Relaxed structures: Fm-3m ScS(100) on P213 PtAl(100)

9 cells of ScS(100) on 5 of PtAl(100), with [01-1] along [012]; the film is strained by −1.4% and −1.4% in the plane and +0.6% along its normal. The learned potential PET-MAD placed the film on the substrate, for up to three pairs of terminations. DFT then relaxed up to 6 Å on each side of the interface, with the rest of the substrate held and the rest of the film rigid, and the same atoms of each slab alone.

The interface (50 Al, 50 Pt, 45 S and 45 Sc atoms), relaxed in r2SCAN+rVV10:
190
Lattice="4.8691 9.7383 0 -9.7383 4.8691 0 0 0 38.4" pbc="T T F"
Al -0.487 1.974 7.248
Al -5.356 6.844 7.248
Al -0.487 6.844 7.248
Al -5.356 11.713 7.248
Al -0.487 11.713 7.248
Pt -2.886 2.855 7.297
Pt -7.755 7.724 7.297
Pt -2.886 7.724 7.297
Pt 1.983 7.724 7.297
Pt -2.886 12.593 7.297
Al -7.723 5.322 7.982
Al -2.854 5.322 7.982
Al 2.015 5.322 7.982
Al -2.854 10.191 7.982
Al 2.015 10.191 7.982
Pt -5.285 4.41 8.073
Pt -0.416 4.41 8.073
Pt -5.285 9.28 8.073
Pt -0.416 9.28 8.073
Pt 4.454 9.28 8.073
Al -1.951 2.904 9.608
Al -6.82 7.774 9.608
Al -1.951 7.774 9.608
Al 2.918 7.774 9.608
Al -1.951 12.643 9.608
Pt 0.466 1.947 9.669
Pt -4.404 6.816 9.669
Pt 0.466 6.816 9.669
Pt -4.404 11.685 9.669
Pt 0.466 11.685 9.669
Al -4.412 4.391 10.507
Al 0.457 4.391 10.507
Pt -6.851 5.33 10.52
Pt -1.982 5.33 10.52
Al -4.412 9.261 10.507
Al 0.457 9.26 10.507
Pt -6.851 10.199 10.52
Pt -1.982 10.2 10.52
Pt 2.888 10.2 10.52
Al -4.412 14.13 10.507
Al -0.458 1.976 12.035
Pt -2.897 2.897 12.031
Al -5.327 6.846 12.035
Al -0.458 6.845 12.035
Pt -7.766 7.766 12.031
Pt -2.897 7.766 12.031
Pt 1.972 7.766 12.031
Al -5.327 11.715 12.035
Al -0.458 11.715 12.035
Pt -2.897 12.635 12.031
Pt -5.338 4.405 12.931
Pt -0.462 4.402 12.932
Al -7.779 5.333 12.926
Al -2.906 5.331 12.927
Al 1.961 5.328 12.925
Pt -5.337 9.272 12.925
Pt -0.461 9.266 12.924
Pt 4.402 9.271 12.924
Al -2.904 10.201 12.921
Al 1.957 10.204 12.927
Pt 0.444 1.995 14.452
Al -2.007 2.917 14.464
Pt -4.421 6.83 14.476
Pt 0.473 6.841 14.468
Al -6.848 7.782 14.478
Al -1.968 7.762 14.472
Al 2.892 7.793 14.485
Pt -4.408 11.713 14.464
Pt 0.435 11.709 14.475
Al -1.989 12.651 14.491
Pt -6.861 5.348 15.331
Pt -1.956 5.33 15.333
Al -4.377 9.265 15.316
Pt -6.833 10.241 15.327
Pt -1.958 10.208 15.319
Pt 2.878 10.235 15.328
Al -4.402 14.14 15.348
Al -4.443 4.387 15.365
Al 0.457 4.426 15.411
Al 0.473 9.267 15.356
Al -0.489 2.065 16.857
Pt -7.76 7.814 16.871
Pt -2.868 7.766 16.933
Pt -2.947 2.959 16.985
Al -5.355 6.867 17.002
Al -0.408 6.863 16.964
Pt 1.974 7.829 16.985
Al -0.516 11.742 17.029
Al -5.357 11.761 16.976
Pt -2.95 12.658 16.997
Al -3.037 5.395 17.6
Al -7.854 5.4 17.72
Al 1.961 5.387 17.717
Pt -5.375 9.297 17.715
Al -2.921 10.142 17.673
Al 1.874 10.335 17.709
Pt -5.447 4.467 17.794
Pt -0.488 9.338 17.823
Pt 4.317 9.379 17.767
Pt -0.429 4.477 17.898
Sc -0.266 1.97 19.711
Sc -1.936 7.019 19.674
Sc -3.675 12.071 19.685
Sc -3.644 3.704 19.765
Sc 2.781 8.458 19.808
Sc -5.208 8.658 20.19
Sc -0.363 10.117 20.352
S -1.228 4.415 20.569
Sc 1.169 5.238 20.602
Sc -6.681 5.312 20.564
S -7.641 7.715 20.629
S -2.828 9.468 20.64
S 2.127 10.958 20.551
S -1.17 12.565 20.626
S -4.271 6.212 20.656
S 0.423 7.673 20.665
S -6.022 11.095 20.681
S -4.381 14.282 20.72
S -0.343 2.065 23.197
S -3.584 3.684 23.18
Sc -1.139 4.501 23.19
S -6.801 5.313 23.194
S 1.28 5.298 23.204
Sc -4.39 6.123 23.208
S -1.954 6.944 23.206
Sc -7.648 7.729 23.214
Sc 0.476 7.732 23.234
S -5.213 8.572 23.164
S 2.905 8.572 23.192
Sc -2.762 9.386 23.23
S -0.33 10.176 23.155
Sc -6.05 11.006 23.228
Sc 2.093 10.996 23.213
S -3.585 11.809 23.216
Sc -1.145 12.618 23.217
Sc -4.361 14.25 23.244
Sc -0.337 2.069 25.825
Sc -3.583 3.692 25.825
S -1.149 4.504 25.825
Sc -6.83 5.316 25.825
Sc 1.286 5.316 25.825
S -4.395 6.127 25.825
Sc -1.96 6.939 25.825
S 0.474 7.75 25.825
S -7.641 7.75 25.825
Sc -5.206 8.562 25.825
Sc 2.909 8.562 25.825
S -2.772 9.373 25.825
Sc -0.337 10.185 25.825
S -6.018 10.996 25.825
S 2.097 10.996 25.825
Sc -3.583 11.808 25.825
S -1.149 12.619 25.825
S -4.395 14.242 25.825
S -0.339 2.064 28.373
S -3.586 3.687 28.373
S -6.832 5.31 28.373
S 1.284 5.31 28.373
S -1.962 6.934 28.373
S -5.208 8.556 28.373
S 2.907 8.556 28.373
S -0.339 10.18 28.373
S -3.586 11.803 28.373
Sc -1.15 4.499 28.464
Sc -4.396 6.122 28.464
Sc -7.642 7.745 28.464
Sc 0.473 7.745 28.464
Sc -2.773 9.368 28.464
Sc -6.019 10.991 28.464
Sc 2.096 10.991 28.464
Sc -1.15 12.614 28.464
Sc -4.396 14.237 28.464
Sc -0.341 2.064 30.839
Sc -3.587 3.688 30.839
Sc -6.833 5.311 30.839
Sc 1.282 5.311 30.839
Sc -1.964 6.934 30.839
Sc -5.21 8.557 30.839
Sc 2.905 8.557 30.839
Sc -0.341 10.18 30.839
Sc -3.587 11.803 30.839
S -1.153 4.499 31.167
S -4.399 6.122 31.167
S -7.645 7.745 31.167
S 0.471 7.745 31.167
S -2.776 9.368 31.167
S -6.022 10.991 31.167
S 2.093 10.991 31.167
S -1.153 12.614 31.167
S -4.399 14.237 31.167

The strained slab of Fm-3m ScS(100) alone (45 S and 45 Sc atoms), relaxed in r2SCAN+rVV10:
90
Lattice="4.8691 9.7383 0 -9.7383 4.8691 0 0 0 24" pbc="T T F"
S -1.16 4.515 6.615
S -4.406 6.138 6.616
S -7.652 7.761 6.615
S 0.464 7.761 6.616
S -2.783 9.384 6.615
S -6.029 11.007 6.615
S 2.086 11.007 6.616
S -1.16 12.63 6.616
S -4.406 14.253 6.615
Sc -0.348 2.081 6.987
Sc -3.594 3.704 6.987
Sc -6.84 5.327 6.987
Sc 1.275 5.327 6.987
Sc -1.972 6.95 6.987
Sc -5.217 8.573 6.987
Sc 2.898 8.573 6.987
Sc -0.348 10.196 6.987
Sc -3.594 11.819 6.987
Sc -1.159 4.516 9.321
Sc -4.405 6.139 9.321
Sc -7.651 7.762 9.321
Sc 0.464 7.762 9.321
Sc -2.782 9.385 9.321
Sc -6.028 11.008 9.321
Sc 2.087 11.008 9.321
Sc -1.159 12.631 9.321
Sc -4.405 14.254 9.321
S -0.347 2.081 9.459
S -3.593 3.704 9.459
S -6.839 5.327 9.459
S 1.276 5.327 9.459
S -1.97 6.95 9.459
S -5.216 8.573 9.459
S 2.899 8.573 9.459
S -0.347 10.196 9.459
S -3.593 11.819 9.459
Sc -0.346 2.084 12.005
Sc -3.593 3.707 12.005
S -1.158 4.518 12.005
Sc -6.839 5.33 12.005
Sc 1.277 5.33 12.005
S -4.404 6.141 12.005
Sc -1.97 6.953 12.005
S -7.65 7.764 12.005
S 0.465 7.764 12.005
Sc -5.216 8.576 12.005
Sc 2.9 8.576 12.005
S -2.781 9.388 12.005
Sc -0.347 10.199 12.005
S -6.027 11.011 12.005
S 2.088 11.011 12.005
Sc -3.593 11.822 12.005
S -1.158 12.634 12.005
S -4.404 14.257 12.005
S -0.349 2.079 14.553
S -3.595 3.702 14.553
Sc -1.159 4.514 14.644
S -6.841 5.325 14.553
S 1.274 5.325 14.553
Sc -4.405 6.137 14.644
S -1.972 6.948 14.553
Sc -7.651 7.76 14.644
Sc 0.464 7.76 14.644
S -5.218 8.571 14.553
S 2.897 8.571 14.553
Sc -2.782 9.383 14.644
S -0.349 10.194 14.553
Sc -6.028 11.006 14.644
Sc 2.087 11.006 14.644
S -3.595 11.817 14.553
Sc -1.159 12.629 14.644
Sc -4.405 14.252 14.644
Sc -0.35 2.079 17.019
Sc -3.597 3.702 17.019
Sc -6.843 5.325 17.019
Sc 1.273 5.325 17.019
Sc -1.973 6.948 17.019
Sc -5.22 8.571 17.019
Sc 2.896 8.571 17.019
Sc -0.35 10.194 17.019
Sc -3.597 11.817 17.019
S -1.162 4.513 17.348
S -4.408 6.136 17.348
S -7.654 7.76 17.348
S 0.461 7.76 17.348
S -2.785 9.383 17.348
S -6.031 11.006 17.348
S 2.084 11.006 17.348
S -1.162 12.629 17.348
S -4.408 14.252 17.348
